Relaxed surfaces of Ti2NbZn (F-43m)

Miller indices refer to the conventional cell with roughly a = 6.4 Å. A slab's termination, or an adsorbate's site, needn't be the most stable one. Unless it was free, the lattice is the bulk crystal's, which may come from another functional.

A (110) slab (5 Nb, 10 Ti and 5 Zn atoms, net moment 3.7 μB), relaxed in r2SCAN:
20
Lattice="4.5543 0 0 0 6.4408 0 0 0 23.8887" pbc="T T F"
Ti 2.277 1.964 6.885
Ti 0 0.056 7.458
Zn 2.277 4.707 7.527
Nb 0 2.93 7.981
Nb 2.277 0.391 9.191
Ti 0 5.031 9.54
Ti 2.277 3.199 9.758
Zn 0 1.379 10.085
Ti 2.277 1.31 11.944
Nb 0 3.224 11.944
Zn 2.277 4.856 11.944
Ti 0 6.043 11.944
Zn 0 1.379 13.804
Ti 2.277 3.199 14.131
Ti 0 5.031 14.349
Nb 2.277 0.391 14.698
Nb 0 2.93 15.908
Ti 0 0.056 16.431
Zn 2.277 4.707 16.361
Ti 2.277 1.964 17.004

A (100) slab (4 Nb, 8 Ti and 4 Zn atoms, net moment 7.8 μB), relaxed in r2SCAN with the first 8 atoms held:
16
Lattice="4.5543 0 0 0 4.5543 0 0 0 26.0514" pbc="T T F"
Ti 2.277 0 10.61
Zn 0 2.277 10.61
Ti 0 0 12.221
Nb 2.277 2.277 12.221
Zn 2.277 0 13.831
Ti 0 2.277 13.831
Nb 0 0 15.441
Ti 2.277 2.277 15.441
Ti 0 2.277 7.343
Zn 2.277 0 7.494
Nb 0 0 8.93
Ti 2.277 2.277 8.988
Zn 0 2.277 16.968
Ti 2.277 0 17.125
Ti 0 0 18.44
Nb 2.277 2.277 18.392

A (210) slab (16 Nb, 32 Ti and 16 Zn atoms, net moment 28.8 μB), relaxed in r2SCAN with the first 20 atoms held:
64
Lattice="6.4408 0 0 0 14.402 0 0 0 26.3016" pbc="T T F"
Zn 1.61 3.601 11.711
Ti 4.831 3.601 11.711
Ti 1.61 10.802 11.711
Zn 4.831 10.802 11.711
Ti 0 1.44 12.431
Nb 3.22 1.44 12.431
Nb 0 8.641 12.431
Ti 3.22 8.641 12.431
Ti 1.61 6.481 13.151
Zn 4.831 6.481 13.151
Zn 1.61 13.682 13.151
Ti 4.831 13.682 13.151
Nb 0 4.321 13.871
Ti 3.22 4.321 13.871
Ti 0 11.522 13.871
Nb 3.22 11.522 13.871
Ti 1.61 2.16 14.591
Zn 4.831 2.16 14.591
Zn 1.61 9.361 14.591
Ti 4.831 9.361 14.591
Ti 4.723 2.522 7.371
Zn 1.65 2.203 7.566
Ti 3.033 7.454 8.223
Ti 6.355 0.147 8.297
Nb 3.389 0.192 8.315
Ti 1.524 5.018 8.527
Nb 0.163 7.298 8.499
Ti 4.706 12.163 8.582
Zn 4.8 5.119 8.815
Zn 1.699 12.296 8.824
Nb 6.349 2.872 9.479
Ti 0.022 10.042 9.54
Ti 3.239 2.92 9.56
Nb 3.244 10.094 9.562
Ti 4.779 7.859 10.199
Ti 1.638 0.7 10.279
Zn 4.854 0.794 10.467
Zn 1.678 8.048 10.473
Nb 6.373 12.915 10.803
Ti 0.041 5.765 10.907
Nb 3.089 5.761 10.878
Ti 3.289 12.974 10.924
Nb 6.309 0 15.424
Ti 0.069 7.189 15.377
Ti 3.261 14.397 15.394
Nb 3.152 7.248 15.498
Zn 1.634 4.967 15.835
Zn 4.898 12.115 15.829
Ti 4.858 5.061 16.022
Ti 1.559 12.304 16.103
Ti 0.019 2.841 16.742
Nb 0.023 10.069 16.74
Nb 3.128 2.888 16.823
Ti 3.242 10.121 16.761
Zn 1.579 0.642 17.487
Zn 4.92 7.867 17.478
Ti 1.485 8 17.72
Ti 4.745 0.742 17.775
Nb 3.383 12.865 17.803
Nb 0.169 5.568 17.986
Ti 3.134 5.614 18.005
Ti 6.253 12.709 18.079
Zn 4.871 3.558 18.735
Ti 1.503 3.239 18.931

A (310) slab (11 Nb, 22 Ti and 11 Zn atoms, net moment 21.9 μB), relaxed in r2SCAN with the first 12 atoms held:
44
Lattice="6.4408 0 0 0 10.1838 0 0 0 24.9638" pbc="T T F"
Ti 1.61 1.018 11.464
Zn 4.831 1.018 11.464
Ti 0 6.11 11.464
Nb 3.22 6.11 11.464
Zn 1.61 4.074 12.482
Ti 4.831 4.074 12.482
Nb 0 9.165 12.482
Ti 3.22 9.165 12.482
Ti 0 2.037 13.5
Nb 3.22 2.037 13.5
Ti 1.61 7.129 13.5
Zn 4.831 7.129 13.5
Ti 1.527 9.438 7.374
Ti 6.307 4.259 7.514
Zn 4.875 9.144 7.578
Nb 3.425 4.153 7.788
Ti 4.707 1.883 8.09
Zn 1.617 2.072 8.397
Ti 3.142 7.11 8.415
Nb 0.169 7.176 8.379
Ti 0.022 0.062 9.424
Ti 1.577 5.024 9.354
Nb 3.169 10.142 9.39
Zn 4.919 5.331 9.556
Nb 6.275 3.038 10.285
Ti 3.275 3.053 10.37
Ti 4.888 8.12 10.419
Zn 1.596 8.151 10.497
Ti 4.888 0.027 14.545
Zn 1.596 10.18 14.467
Ti 3.275 5.094 14.594
Nb 6.275 5.109 14.679
Zn 4.919 2.816 15.408
Ti 0.022 8.085 15.539
Ti 1.577 3.123 15.61
Nb 3.169 8.189 15.574
Ti 3.142 1.037 16.549
Nb 0.169 0.971 16.584
Zn 1.617 6.075 16.566
Ti 4.707 6.264 16.874
Nb 3.425 3.994 17.176
Ti 6.307 3.888 17.45
Zn 4.875 9.186 17.386
Ti 1.527 8.893 17.59
